Relaxed point defects in C7Ta6Na2 (R-3m)

Each is one defect in a periodic cell, named by the atoms that it adds and removes. Nearby atoms may have rearranged, and its site needn't be the most stable one. Unless it was free, the lattice is the bulk crystal's, which may come from another functional.

One interstitial He atom (C21HeNa6Ta18), relaxed in r2SCAN with the lattice free:
46
Lattice="4.7727 2.7562 0.0077 -9.5454 0 0 0 -1.7759 22.2732" pbc="T T T"
C -9.541 0 0.006
C -6.359 0 0.006
C -3.178 0 0.006
Ta -4.769 0.916 1.3
Ta -1.587 0.914 1.301
Ta 1.596 0.916 1.3
C -3.178 1.829 2.573
C 0.004 1.829 2.573
C 3.186 1.829 2.573
Ta -6.359 -0.013 3.836
Ta -3.176 -0.015 3.835
Ta 0.003 -0.015 3.835
C -4.768 0.902 5.106
C -1.587 0.902 5.106
C 1.595 0.902 5.106
Ta -3.177 1.814 6.543
Ta 0.004 1.814 6.543
Ta 3.186 1.814 6.555
C -6.359 -0.024 7.557
C -3.175 -0.027 7.557
C 0.002 -0.027 7.557
Na -4.718 0.86 9.239
Na -1.587 0.947 9.24
Na 1.545 0.86 9.239
He 3.186 1.798 10.443
Na -6.359 0.052 13.042
Na -3.208 0.116 13.038
Na 0.035 0.116 13.038
C -4.769 1.007 14.738
C -1.587 1.007 14.74
C 1.596 1.007 14.738
Ta -7.95 -0.832 15.749
Ta -4.768 -0.832 15.749
Ta -1.587 -0.832 15.737
C -6.359 0.079 17.188
C -3.177 0.079 17.188
C 0.004 0.079 17.188
Ta -4.77 0.996 18.457
Ta -1.587 0.993 18.457
Ta 1.597 0.996 18.457
C -7.95 -0.848 19.72
C -4.768 -0.848 19.72
C -1.587 -0.848 19.721
Ta -6.359 0.066 20.993
Ta -3.177 0.065 20.994
Ta 0.004 0.065 20.994
